Relaxed structures from a DFT study of the reaction O-WF5* + ZnEt2 → O-WEtF4* + ZnEtF (ligand swap with a co-reactant; following O-H* + WF6 → O-WF5* + HF; the grafted W is bonded to one O of the surface) on α-cristobalite SiO2(101) with 4.9 single silanols per nm²

They can include metastable forms and reference structures, such as a clean host or a free molecule. Learned potentials proposed many of the starting structures, and made any amorphous part.

A slab (C4F5H25O64Si32WZn), relaxed in r2SCAN+rVV10 with the first 40 atoms held:
132
Lattice="12.8567 0 0 -2.0524 12.6918 0 0 0 25" pbc="T T F"
H 7.08 2.814 6
H 3.353 5.987 6
H -0.375 9.16 6
H 8.755 12.333 6
H 1.73 0.184 6.474
H 10.859 3.357 6.474
H 7.132 6.53 6.474
H 3.405 9.703 6.474
O 5.86 1.102 7.332
O 2.133 4.275 7.332
O 11.262 7.448 7.332
O 7.535 10.621 7.332
Si 6.589 2.542 7.355
Si 2.862 5.715 7.355
Si -0.866 8.888 7.355
Si 8.264 12.061 7.355
Si 2.254 0.294 7.843
O 9.266 0.518 7.774
Si 11.383 3.467 7.843
O 5.539 3.691 7.774
Si 7.656 6.64 7.843
O 1.812 6.864 7.774
Si 3.929 9.813 7.843
O 10.942 10.037 7.774
O 0 2.816 7.898
O 9.129 5.989 7.898
O 5.402 9.162 7.898
O 1.675 12.335 7.898
Si 5.232 0.017 8.345
O 2.383 1.84 8.29
Si 1.505 3.19 8.345
O 11.512 5.013 8.29
Si 10.634 6.363 8.345
O 7.785 8.186 8.29
Si 6.907 9.536 8.345
O 4.058 11.358 8.29
O 7.806 2.577 8.414
O 4.078 5.75 8.414
O 0.351 8.923 8.414
O 9.48 12.096 8.414
Si 9.109 1.723 8.848
Si 5.373 4.891 8.85
Si 10.777 11.235 8.847
O 10.41 2.677 8.866
O 6.68 5.842 8.865
Si 1.651 8.066 8.852
O 2.953 9.024 8.863
O -0.775 12.19 8.866
O 5.264 0.643 9.834
O 1.51 3.824 9.831
O 10.689 6.998 9.825
O 6.926 10.168 9.832
O 5.14 4.304 10.335
O 1.476 7.492 10.348
O 10.543 10.636 10.325
O 8.946 1.16 10.358
O 9.237 5.323 11.211
Si 4.612 0.391 11.285
O 0.171 2.13 11.311
Si 0.904 3.577 11.305
Si 10.04 6.73 11.273
O 5.551 8.474 11.29
Si 6.323 9.89 11.299
O 1.774 11.673 11.265
O 9.004 7.919 11.609
O 3.611 1.595 11.653
O -0.136 4.75 11.685
O 5.3 11.094 11.672
Si 5.688 4.479 11.847
Si 11.098 10.793 11.836
Si 9.464 1.377 11.875
Si 1.986 7.68 11.875
O -0.285 10.151 11.95
O 7.159 3.82 11.962
O 10.922 0.744 12.124
O 3.456 7.049 12.072
O 5.837 6.034 12.247
O -1.623 12.355 12.225
O 9.55 2.933 12.294
Si 8.664 4.287 12.307
O 2.11 9.243 12.277
Si 1.221 10.588 12.334
O 5.801 0.395 12.395
Si 12.485 1.051 12.389
O 2.101 3.615 12.388
O 11.184 6.718 12.409
Si 4.995 7.409 12.391
O 7.504 9.931 12.399
Si 5.105 12.293 12.718
O 8.413 0.594 12.832
Si 3.392 2.736 12.786
Si -0.322 5.909 12.816
O 0.937 6.919 12.827
Si 8.803 9.036 12.767
O 10.095 10.004 12.824
O 4.695 3.693 12.852
O 8.785 5.072 13.73
O 1.334 11.313 13.783
O -0.2 1.63 13.902
O 5.13 8.033 13.878
H 0.701 1.78 14.223
O 3.021 2.063 14.215
H 6.013 8.148 14.249
O 8.473 8.313 14.182
O 4.921 11.646 14.227
O -0.418 5.316 14.311
H 8.799 7.411 14.288
H 3.551 1.327 14.54
H 8.638 4.574 14.543
H 11.738 4.7 14.546
H 8.601 11.398 14.527
H 1.487 10.764 14.557
H 10.435 3.24 14.735
H -1.78 11.74 15.034
C 8.94 11.734 15.514
Zn 10.693 0.947 15.587
H 8.103 2.813 15.622
C 10.289 2.839 15.746
H 10.499 10.206 15.674
F 3.155 10.259 15.714
F 5.288 0.158 15.809
C 10.388 11.292 15.756
W 4.507 11.499 16.003
H 8.278 11.243 16.235
C 8.897 3.194 16.274
F 5.693 10.12 16.27
F 7.849 0.06 16.441
H 11.062 3.294 16.377
H 8.742 4.274 16.413
H 10.735 11.58 16.751
H 8.71 2.749 17.253
F 4.068 11.476 17.802

A slab (C4F5H25O64Si32WZn), relaxed in r2SCAN+rVV10 with the first 40 atoms held:
132
Lattice="12.8567 0 0 -2.0524 12.6918 0 0 0 25" pbc="T T F"
H 7.08 2.814 6
H 3.353 5.987 6
H -0.375 9.16 6
H 8.755 12.333 6
H 1.73 0.184 6.474
H 10.859 3.357 6.474
H 7.132 6.53 6.474
H 3.405 9.703 6.474
O 5.86 1.102 7.332
O 2.133 4.275 7.332
O 11.262 7.448 7.332
O 7.535 10.621 7.332
Si 6.589 2.542 7.355
Si 2.862 5.715 7.355
Si -0.866 8.888 7.355
Si 8.264 12.061 7.355
Si 2.254 0.294 7.843
O 9.266 0.518 7.774
Si 11.383 3.467 7.843
O 5.539 3.691 7.774
Si 7.656 6.64 7.843
O 1.812 6.864 7.774
Si 3.929 9.813 7.843
O 10.942 10.037 7.774
O 0 2.816 7.898
O 9.129 5.989 7.898
O 5.402 9.162 7.898
O 1.675 12.335 7.898
Si 5.232 0.017 8.345
O 2.383 1.84 8.29
Si 1.505 3.19 8.345
O 11.512 5.013 8.29
Si 10.634 6.363 8.345
O 7.785 8.186 8.29
Si 6.907 9.536 8.345
O 4.058 11.358 8.29
O 7.806 2.577 8.414
O 4.078 5.75 8.414
O 0.351 8.923 8.414
O 9.48 12.096 8.414
Si 9.108 1.721 8.846
Si 10.775 11.236 8.849
O 10.408 2.676 8.864
Si 5.379 4.891 8.854
O 6.677 5.851 8.863
Si 1.65 8.067 8.85
O 2.953 9.022 8.864
O -0.775 12.188 8.865
O 5.264 0.643 9.834
O 1.511 3.825 9.832
O 10.663 7.021 9.815
O 6.915 10.17 9.831
O 8.933 1.136 10.342
O 5.216 4.296 10.349
O 1.462 7.497 10.348
O 10.538 10.644 10.33
O 9.2 5.356 11.206
Si 4.599 0.42 11.283
O 0.128 2.161 11.306
Si 0.884 3.591 11.301
Si 9.992 6.768 11.254
O 5.483 8.546 11.32
Si 6.294 9.941 11.297
O 1.736 11.715 11.274
O 3.622 1.651 11.628
O 8.974 7.97 11.601
O 5.286 11.163 11.644
O -0.126 4.797 11.667
Si 11.08 10.825 11.844
Si 9.468 1.378 11.852
Si 5.717 4.531 11.874
Si 1.959 7.708 11.874
O -0.308 10.169 11.97
O 10.913 0.718 12.092
O 7.185 3.913 12.133
O 3.419 7.061 12.093
O 9.594 2.944 12.198
O 5.826 6.104 12.206
O -1.619 12.388 12.216
O 2.094 9.274 12.259
Si 1.199 10.617 12.339
O 5.773 0.429 12.408
Si 12.461 1.072 12.394
O 2.074 3.62 12.399
Si 8.736 4.303 12.352
O 11.149 6.766 12.379
Si 4.955 7.45 12.394
O 7.471 9.978 12.399
Si 5.092 12.343 12.714
O 8.392 0.648 12.824
Si 3.396 2.774 12.774
Si -0.368 5.958 12.779
O 0.899 6.96 12.834
Si 8.771 9.083 12.764
O 10.062 10.056 12.839
O 4.666 3.777 12.851
O 8.991 4.969 13.813
O 1.32 11.322 13.795
O -0.24 1.655 13.894
O 5.071 8.018 13.908
O 3.085 2.091 14.214
H 9.877 4.873 14.187
O -0.704 5.344 14.241
O 8.412 8.375 14.179
O 4.916 11.667 14.213
H 0.65 1.733 14.257
H 5.95 8.103 14.297
H 8.783 7.509 14.375
H 3.608 1.334 14.499
H 2.04 4.916 14.513
H 1.571 10.773 14.544
H 6.566 5.538 14.714
H 0.041 5.077 14.794
C 2.3 5.25 15.524
Zn 4.236 5.355 15.571
H 1.887 6.26 15.632
F 3.162 10.158 15.585
C 6.159 5.369 15.716
F 5.24 0.046 15.845
H 6.495 4.362 15.992
W 4.489 11.41 15.974
F 5.695 10.032 16.167
H 6.448 7.421 16.447
H 2.109 3.288 16.465
H 0.622 4.217 16.549
F 5.741 12.643 16.519
C 1.717 4.3 16.582
C 6.75 6.397 16.687
H 7.846 6.378 16.684
H 1.962 4.628 17.594
H 6.434 6.216 17.717
F 4.012 11.239 17.755

A slab (C4F5H25O64Si32WZn), relaxed in r2SCAN+rVV10 with the first 40 atoms held:
132
Lattice="12.8567 0 0 -2.0524 12.6918 0 0 0 25" pbc="T T F"
H 7.08 2.814 6
H 3.353 5.987 6
H -0.375 9.16 6
H 8.755 12.333 6
H 1.73 0.184 6.474
H 10.859 3.357 6.474
H 7.132 6.53 6.474
H 3.405 9.703 6.474
O 5.86 1.102 7.332
O 2.133 4.275 7.332
O 11.262 7.448 7.332
O 7.535 10.621 7.332
Si 6.589 2.542 7.355
Si 2.862 5.715 7.355
Si -0.866 8.888 7.355
Si 8.264 12.061 7.355
Si 2.254 0.294 7.843
O 9.266 0.518 7.774
Si 11.383 3.467 7.843
O 5.539 3.691 7.774
Si 7.656 6.64 7.843
O 1.812 6.864 7.774
Si 3.929 9.813 7.843
O 10.942 10.037 7.774
O 0 2.816 7.898
O 9.129 5.989 7.898
O 5.402 9.162 7.898
O 1.675 12.335 7.898
Si 5.232 0.017 8.345
O 2.383 1.84 8.29
Si 1.505 3.19 8.345
O 11.512 5.013 8.29
Si 10.634 6.363 8.345
O 7.785 8.186 8.29
Si 6.907 9.536 8.345
O 4.058 11.358 8.29
O 7.806 2.577 8.414
O 4.078 5.75 8.414
O 0.351 8.923 8.414
O 9.48 12.096 8.414
Si 9.11 1.721 8.85
Si 10.779 11.238 8.842
O 10.409 2.677 8.864
Si 5.374 4.89 8.852
O 6.679 5.845 8.865
Si 1.649 8.064 8.854
O 2.952 9.021 8.865
O -0.774 12.192 8.865
O 5.266 0.639 9.837
O 1.536 3.829 9.826
O 10.633 7.018 9.823
O 6.924 10.169 9.829
O 5.161 4.296 10.338
O 1.454 7.49 10.349
O 10.56 10.642 10.321
O 8.964 1.136 10.353
O 9.28 5.306 11.249
Si 4.635 0.379 11.295
O 0.177 2.122 11.268
Si 0.918 3.562 11.287
Si 10.027 6.739 11.293
O 5.561 8.473 11.297
Si 6.329 9.891 11.299
O 1.824 11.647 11.288
O 3.616 1.568 11.666
O -0.124 4.731 11.661
O 8.98 7.895 11.715
O 5.297 11.09 11.672
Si -1.723 10.81 11.821
Si 9.497 1.361 11.867
Si 5.716 4.469 11.85
Si 1.988 7.647 11.872
O -0.256 10.155 11.94
O 7.189 3.824 11.975
O 3.464 7.02 12.02
O 10.955 0.722 12.122
O 5.85 6.027 12.242
O -1.57 12.37 12.213
O 9.597 2.915 12.256
Si 8.699 4.261 12.347
O 2.113 9.203 12.302
Si 1.251 10.564 12.349
O 5.83 0.407 12.4
Si 12.515 1.054 12.371
O 2.1 3.594 12.391
O 11.232 6.773 12.367
Si 4.994 7.39 12.374
O 7.52 9.955 12.383
Si 5.129 12.292 12.719
O 8.45 0.574 12.828
Si 3.405 2.727 12.783
O 4.705 3.681 12.841
Si -0.336 5.891 12.777
O 0.964 6.854 12.838
Si 8.824 9.082 12.802
O 10.122 10.044 12.809
O 8.71 4.911 13.821
O 1.361 11.274 13.807
O -0.127 1.663 13.87
O 5.085 8.005 13.868
H 0.788 1.675 14.19
O 3.024 2.066 14.22
O -0.694 5.25 14.222
O 4.95 11.639 14.227
H 9.547 5.089 14.264
H 5.934 7.987 14.321
O 8.58 8.433 14.267
H -0.36 4.379 14.451
H 3.567 1.346 14.559
H 1.554 10.711 14.563
H 8.678 11.243 14.584
H 10.329 3.056 14.896
H 8.635 9.053 15.005
H -1.712 11.748 15.033
F 3.278 10.06 15.608
H 10.737 10.146 15.618
C 9.035 11.551 15.575
Zn 10.653 0.744 15.708
H 8.014 2.497 15.739
C 10.52 11.212 15.752
C 10.19 2.608 15.886
F 5.866 9.891 16.013
W 4.634 11.269 15.989
F 3.354 12.614 16.054
H 8.424 11.013 16.311
C 8.78 2.897 16.409
H 10.939 3.08 16.534
H 8.584 3.969 16.505
F 5.944 12.463 16.522
H 10.871 11.486 16.749
H 8.613 2.445 17.389
F 4.305 10.973 17.787

A slab (C4F5H25O64Si32WZn), relaxed in r2SCAN+rVV10 with the first 40 atoms held:
132
Lattice="12.8567 0 0 -2.0524 12.6918 0 0 0 25" pbc="T T F"
H 7.08 2.814 6
H 3.353 5.987 6
H -0.375 9.16 6
H 8.755 12.333 6
H 1.73 0.184 6.474
H 10.859 3.357 6.474
H 7.132 6.53 6.474
H 3.405 9.703 6.474
O 5.86 1.102 7.332
O 2.133 4.275 7.332
O 11.262 7.448 7.332
O 7.535 10.621 7.332
Si 6.589 2.542 7.355
Si 2.862 5.715 7.355
Si -0.866 8.888 7.355
Si 8.264 12.061 7.355
Si 2.254 0.294 7.843
O 9.266 0.518 7.774
Si 11.383 3.467 7.843
O 5.539 3.691 7.774
Si 7.656 6.64 7.843
O 1.812 6.864 7.774
Si 3.929 9.813 7.843
O 10.942 10.037 7.774
O 0 2.816 7.898
O 9.129 5.989 7.898
O 5.402 9.162 7.898
O 1.675 12.335 7.898
Si 5.232 0.017 8.345
O 2.383 1.84 8.29
Si 1.505 3.19 8.345
O 11.512 5.013 8.29
Si 10.634 6.363 8.345
O 7.785 8.186 8.29
Si 6.907 9.536 8.345
O 4.058 11.358 8.29
O 7.806 2.577 8.414
O 4.078 5.75 8.414
O 0.351 8.923 8.414
O 9.48 12.096 8.414
Si 9.108 1.721 8.846
Si 10.775 11.236 8.849
O 10.408 2.676 8.865
Si 5.38 4.892 8.851
O 6.678 5.851 8.863
Si 1.65 8.066 8.851
O 2.953 9.023 8.864
O -0.775 12.188 8.865
O 5.263 0.644 9.833
O 1.512 3.821 9.834
O 10.667 7.021 9.814
O 6.908 10.167 9.834
O 8.93 1.138 10.342
O 5.217 4.3 10.346
O 1.47 7.491 10.348
O 10.537 10.644 10.329
O 9.214 5.345 11.199
Si 4.605 0.411 11.283
O 0.135 2.147 11.302
Si 0.889 3.578 11.304
Si 10.002 6.759 11.254
O 5.501 8.534 11.337
Si 6.303 9.933 11.307
O 1.761 11.696 11.274
O 3.616 1.63 11.635
O 8.982 7.958 11.606
O -0.122 4.78 11.677
O 5.292 11.147 11.675
Si 9.476 1.372 11.849
Si 11.093 10.816 11.839
Si 5.728 4.523 11.868
Si 1.972 7.692 11.875
O -0.294 10.16 11.947
O 10.919 0.704 12.074
O 7.196 3.898 12.111
O 3.435 7.048 12.093
O 9.608 2.937 12.203
O 5.843 6.09 12.222
O -1.608 12.377 12.22
Si 8.744 4.293 12.344
O 2.104 9.256 12.264
Si 1.21 10.6 12.335
O 5.787 0.436 12.4
Si 12.465 1.058 12.388
O 2.076 3.598 12.404
O 11.162 6.759 12.376
Si 4.968 7.435 12.408
O 7.491 9.974 12.399
Si 5.098 12.346 12.722
O 8.406 0.642 12.827
Si 3.405 2.761 12.775
O 4.675 3.765 12.835
Si -0.359 5.946 12.783
O 0.916 6.939 12.835
Si 8.787 9.076 12.764
O 10.083 10.041 12.838
O 8.987 4.97 13.802
O 1.313 11.301 13.792
O -0.254 1.643 13.89
O 5.082 7.996 13.925
O 3.124 2.102 14.231
H 9.862 4.854 14.195
O -0.7 5.344 14.249
O 8.43 8.37 14.182
O 4.902 11.708 14.237
H 0.627 1.705 14.274
H 5.964 8.104 14.301
H 8.823 7.513 14.375
H 1.991 4.835 14.533
H 1.573 10.763 14.546
H 3.712 1.412 14.56
H 6.335 2.845 14.78
H 0.045 5.081 14.804
H 6.604 5.369 14.92
Zn 4.218 4.998 15.584
C 2.281 5.105 15.555
F 5.159 0.249 15.664
C 6.623 3.351 15.706
C 6.132 4.805 15.732
H 1.967 6.144 15.705
F 3.115 10.345 15.721
H 7.713 3.287 15.778
W 4.416 11.652 16
F 7.701 0.254 16.432
H 1.931 3.137 16.436
F 5.607 10.31 16.4
H 6.21 2.769 16.533
H 0.521 4.179 16.546
C 1.619 4.173 16.582
H 6.463 5.29 16.657
H 1.886 4.451 17.603
F 3.869 11.719 17.768

A slab (C2F4H20O64Si32W), relaxed in r2SCAN+rVV10 with the first 40 atoms held:
123
Lattice="12.8567 0 0 -2.0524 12.6918 0 0 0 25" pbc="T T F"
H 7.08 2.814 6
H 3.353 5.987 6
H -0.375 9.16 6
H 8.755 12.333 6
H 1.73 0.184 6.474
H 10.859 3.357 6.474
H 7.132 6.53 6.474
H 3.405 9.703 6.474
O 5.86 1.102 7.332
O 2.133 4.275 7.332
O 11.262 7.448 7.332
O 7.535 10.621 7.332
Si 6.589 2.542 7.355
Si 2.862 5.715 7.355
Si -0.866 8.888 7.355
Si 8.264 12.061 7.355
Si 2.254 0.294 7.843
O 9.266 0.518 7.774
Si 11.383 3.467 7.843
O 5.539 3.691 7.774
Si 7.656 6.64 7.843
O 1.812 6.864 7.774
Si 3.929 9.813 7.843
O 10.942 10.037 7.774
O 0 2.816 7.898
O 9.129 5.989 7.898
O 5.402 9.162 7.898
O 1.675 12.335 7.898
Si 5.232 0.017 8.345
O 2.383 1.84 8.29
Si 1.505 3.19 8.345
O 11.512 5.013 8.29
Si 10.634 6.363 8.345
O 7.785 8.186 8.29
Si 6.907 9.536 8.345
O 4.058 11.358 8.29
O 7.806 2.577 8.414
O 4.078 5.75 8.414
O 0.351 8.923 8.414
O 9.48 12.096 8.414
Si 9.109 1.722 8.845
Si 10.775 11.236 8.849
O 10.408 2.678 8.864
Si 5.378 4.891 8.854
O 6.679 5.849 8.863
Si 1.65 8.065 8.857
O 2.953 9.02 8.864
O -0.774 12.187 8.866
O 5.241 0.646 9.831
O 1.544 3.828 9.826
O 10.668 7.012 9.819
O 6.905 10.172 9.832
O 8.948 1.142 10.345
O 5.208 4.303 10.35
O 10.52 10.655 10.331
O 1.462 7.498 10.358
O 0.163 2.119 11.245
O 9.227 5.333 11.218
Si 4.595 0.39 11.286
Si 0.908 3.557 11.279
Si 10.011 6.749 11.262
O 5.519 8.495 11.299
Si 6.297 9.909 11.3
O 1.789 11.654 11.278
O -0.139 4.738 11.625
O 8.988 7.942 11.621
O 3.586 1.589 11.658
O 5.273 11.106 11.691
Si 11.087 10.813 11.838
Si 9.483 1.369 11.856
Si 5.705 4.504 11.881
Si 1.956 7.671 11.894
O -0.303 10.155 11.918
O 10.939 0.736 12.104
O 7.183 3.891 12.112
O 3.431 7.053 12.094
O 9.588 2.93 12.238
O -1.609 12.369 12.24
O 5.817 6.065 12.261
O 2.064 9.226 12.322
O 5.803 0.439 12.371
Si 12.497 1.069 12.37
O 2.069 3.595 12.403
Si 8.724 4.29 12.356
O 11.177 6.75 12.381
Si 4.967 7.432 12.403
O 7.486 9.959 12.391
Si 1.192 10.587 12.354
Si 5.095 12.326 12.718
O 8.424 0.601 12.815
Si 3.383 2.733 12.793
O 4.676 3.707 12.838
Si -0.366 5.881 12.751
O 0.916 6.861 12.835
Si 8.784 9.071 12.766
O 10.077 10.04 12.838
O -0.143 1.724 13.843
O 8.946 4.963 13.826
O 1.217 11.311 13.793
O 5.105 8.06 13.889
H 0.751 1.657 14.207
O 3.04 2.084 14.236
H 9.858 4.943 14.152
O -0.744 5.188 14.176
H 5.994 8.175 14.245
O 8.428 8.374 14.19
O 4.88 11.75 14.25
H 6.722 2.073 14.36
H -0.301 4.363 14.402
H 8.779 7.494 14.361
H 3.631 1.422 14.621
H 1.643 10.913 14.562
C 6.855 2.27 15.424
H 7.555 3.104 15.516
F 4.937 0.298 15.563
H 8.356 0.749 15.818
H 5.894 2.596 15.823
F 2.92 10.61 15.858
W 4.353 11.854 16.001
C 7.357 1.055 16.175
F 5.798 10.823 16.5
H 7.434 1.252 17.247
F 3.979 11.98 17.813

A slab (C2F4H20O64Si32W), relaxed in r2SCAN+rVV10 with the first 40 atoms held:
123
Lattice="12.8567 0 0 -2.0524 12.6918 0 0 0 25" pbc="T T F"
H 7.08 2.814 6
H 3.353 5.987 6
H -0.375 9.16 6
H 8.755 12.333 6
H 1.73 0.184 6.474
H 10.859 3.357 6.474
H 7.132 6.53 6.474
H 3.405 9.703 6.474
O 5.86 1.102 7.332
O 2.133 4.275 7.332
O 11.262 7.448 7.332
O 7.535 10.621 7.332
Si 6.589 2.542 7.355
Si 2.862 5.715 7.355
Si -0.866 8.888 7.355
Si 8.264 12.061 7.355
Si 2.254 0.294 7.843
O 9.266 0.518 7.774
Si 11.383 3.467 7.843
O 5.539 3.691 7.774
Si 7.656 6.64 7.843
O 1.812 6.864 7.774
Si 3.929 9.813 7.843
O 10.942 10.037 7.774
O 0 2.816 7.898
O 9.129 5.989 7.898
O 5.402 9.162 7.898
O 1.675 12.335 7.898
Si 5.232 0.017 8.345
O 2.383 1.84 8.29
Si 1.505 3.19 8.345
O 11.512 5.013 8.29
Si 10.634 6.363 8.345
O 7.785 8.186 8.29
Si 6.907 9.536 8.345
O 4.058 11.358 8.29
O 7.806 2.577 8.414
O 4.078 5.75 8.414
O 0.351 8.923 8.414
O 9.48 12.096 8.414
Si 9.11 1.722 8.846
Si 10.775 11.236 8.849
O 10.409 2.678 8.864
Si 5.378 4.892 8.855
O 6.679 5.849 8.863
Si 1.649 8.065 8.856
O 2.953 9.02 8.864
O -0.775 12.188 8.866
O 5.24 0.645 9.832
O 1.539 3.825 9.827
O 10.668 7.016 9.817
O 6.913 10.168 9.832
O 8.949 1.145 10.348
O 10.523 10.653 10.331
O 5.208 4.309 10.352
O 1.453 7.501 10.357
O 9.215 5.343 11.211
Si 4.586 0.398 11.285
O 0.144 2.129 11.255
Si 0.897 3.563 11.281
Si 10.003 6.758 11.257
O 5.505 8.51 11.305
Si 6.293 9.918 11.297
O 1.771 11.666 11.279
O 3.583 1.604 11.647
O -0.143 4.751 11.622
O 8.982 7.954 11.608
O 5.279 11.132 11.658
Si 11.079 10.818 11.841
Si 9.472 1.381 11.862
Si 5.697 4.515 11.885
Si 1.947 7.678 11.891
O -0.312 10.16 11.939
O 10.924 0.743 12.126
O 7.175 3.905 12.122
O 3.42 7.056 12.087
O 9.581 2.944 12.235
O -1.622 12.376 12.236
O 5.807 6.079 12.262
O 2.058 9.234 12.318
O 5.789 0.44 12.377
Si 12.484 1.075 12.379
O 2.057 3.598 12.407
Si 8.718 4.305 12.356
O 11.165 6.756 12.381
Si 4.952 7.443 12.405
O 7.474 9.963 12.397
Si 1.188 10.596 12.356
Si -0.375 5.892 12.749
Si 5.087 12.332 12.705
O 8.403 0.623 12.82
Si 3.377 2.741 12.791
O 4.664 3.72 12.839
O 0.904 6.875 12.836
Si 8.775 9.073 12.764
O 10.063 10.049 12.84
O 8.946 4.982 13.821
O 1.245 11.332 13.789
O -0.147 1.718 13.857
O 5.067 8.069 13.892
H 9.858 4.96 14.147
H 0.753 1.66 14.208
O 3.036 2.081 14.228
O -0.754 5.201 14.176
O 8.433 8.361 14.182
O 4.882 11.699 14.216
H 8.749 7.462 14.323
H 5.944 8.211 14.266
H -0.287 4.397 14.423
H 3.644 1.437 14.619
H 1.564 10.902 14.59
H 7.272 1.542 15.172
H 9.314 0.051 15.534
F 5.006 0.337 15.516
F 2.812 10.715 16.024
W 4.358 11.809 15.965
C 7.409 0.986 16.1
C 8.884 0.647 16.342
H 9.455 1.58 16.388
F 5.624 10.518 16.354
H 6.98 1.564 16.917
H 9.041 0.12 17.284
F 4.238 12.022 17.805

A slab (C2F4H20O64Si32W), relaxed in r2SCAN+rVV10 with the first 40 atoms held:
123
Lattice="12.8567 0 0 -2.0524 12.6918 0 0 0 25" pbc="T T F"
H 7.08 2.814 6
H 3.353 5.987 6
H -0.375 9.16 6
H 8.755 12.333 6
H 1.73 0.184 6.474
H 10.859 3.357 6.474
H 7.132 6.53 6.474
H 3.405 9.703 6.474
O 5.86 1.102 7.332
O 2.133 4.275 7.332
O 11.262 7.448 7.332
O 7.535 10.621 7.332
Si 6.589 2.542 7.355
Si 2.862 5.715 7.355
Si -0.866 8.888 7.355
Si 8.264 12.061 7.355
Si 2.254 0.294 7.843
O 9.266 0.518 7.774
Si 11.383 3.467 7.843
O 5.539 3.691 7.774
Si 7.656 6.64 7.843
O 1.812 6.864 7.774
Si 3.929 9.813 7.843
O 10.942 10.037 7.774
O 0 2.816 7.898
O 9.129 5.989 7.898
O 5.402 9.162 7.898
O 1.675 12.335 7.898
Si 5.232 0.017 8.345
O 2.383 1.84 8.29
Si 1.505 3.19 8.345
O 11.512 5.013 8.29
Si 10.634 6.363 8.345
O 7.785 8.186 8.29
Si 6.907 9.536 8.345
O 4.058 11.358 8.29
O 7.806 2.577 8.414
O 4.078 5.75 8.414
O 0.351 8.923 8.414
O 9.48 12.096 8.414
Si 9.109 1.722 8.847
Si 10.776 11.236 8.849
O 10.408 2.678 8.864
Si 5.378 4.892 8.855
O 6.679 5.849 8.863
Si 1.648 8.065 8.855
O 2.953 9.019 8.864
O -0.775 12.188 8.866
O 5.242 0.645 9.832
O 1.54 3.824 9.828
O 10.666 7.016 9.818
O 6.919 10.164 9.833
O 8.947 1.146 10.349
O 10.531 10.654 10.332
O 5.206 4.314 10.354
O 1.445 7.501 10.354
O 9.213 5.347 11.217
Si 4.587 0.398 11.284
O 0.136 2.133 11.252
Si 0.895 3.563 11.28
Si 10.002 6.761 11.259
O 5.504 8.512 11.309
Si 6.294 9.92 11.296
O 1.768 11.668 11.276
O 3.584 1.605 11.644
O -0.142 4.754 11.62
O 8.983 7.96 11.612
O 5.281 11.139 11.641
Si 11.079 10.823 11.845
Si 9.467 1.382 11.864
Si 5.695 4.52 11.887
Si 1.943 7.676 11.887
O -0.313 10.165 11.958
O 10.92 0.744 12.128
O 7.172 3.909 12.123
O 3.416 7.051 12.07
O 9.575 2.945 12.236
O -1.622 12.383 12.236
O 5.804 6.083 12.27
O 2.058 9.232 12.313
O 5.787 0.437 12.379
Si 12.479 1.079 12.378
O 2.052 3.592 12.41
Si 8.714 4.307 12.359
O 11.166 6.759 12.381
Si 4.943 7.445 12.404
O 7.47 9.965 12.402
Si 1.193 10.597 12.357
Si -0.375 5.893 12.749
Si 5.086 12.328 12.701
O 8.399 0.623 12.823
Si 3.377 2.74 12.789
O 4.66 3.724 12.839
O 0.904 6.876 12.837
Si 8.774 9.078 12.768
O 10.058 10.059 12.841
O 8.94 4.982 13.825
O 1.282 11.339 13.787
O -0.151 1.725 13.855
O 5.025 8.072 13.892
H 0.748 1.665 14.206
O 3.042 2.073 14.227
H 9.851 4.959 14.154
O -0.752 5.197 14.174
O 8.443 8.37 14.19
O 4.885 11.666 14.196
H 8.742 7.465 14.325
H 5.887 8.247 14.285
H -0.293 4.385 14.411
H 3.649 1.424 14.606
H 1.539 10.885 14.596
H 7.442 1.401 15.333
F 5.099 0.298 15.565
H 7.332 12.464 15.562
F 2.773 10.674 16.05
W 4.376 11.682 15.954
C 7.546 0.776 16.221
F 5.557 10.278 16.209
C 8.997 0.322 16.422
H 9.627 1.208 16.546
H 7.162 1.32 17.082
H 7.067 12.397 17.313
F 4.327 11.769 17.81
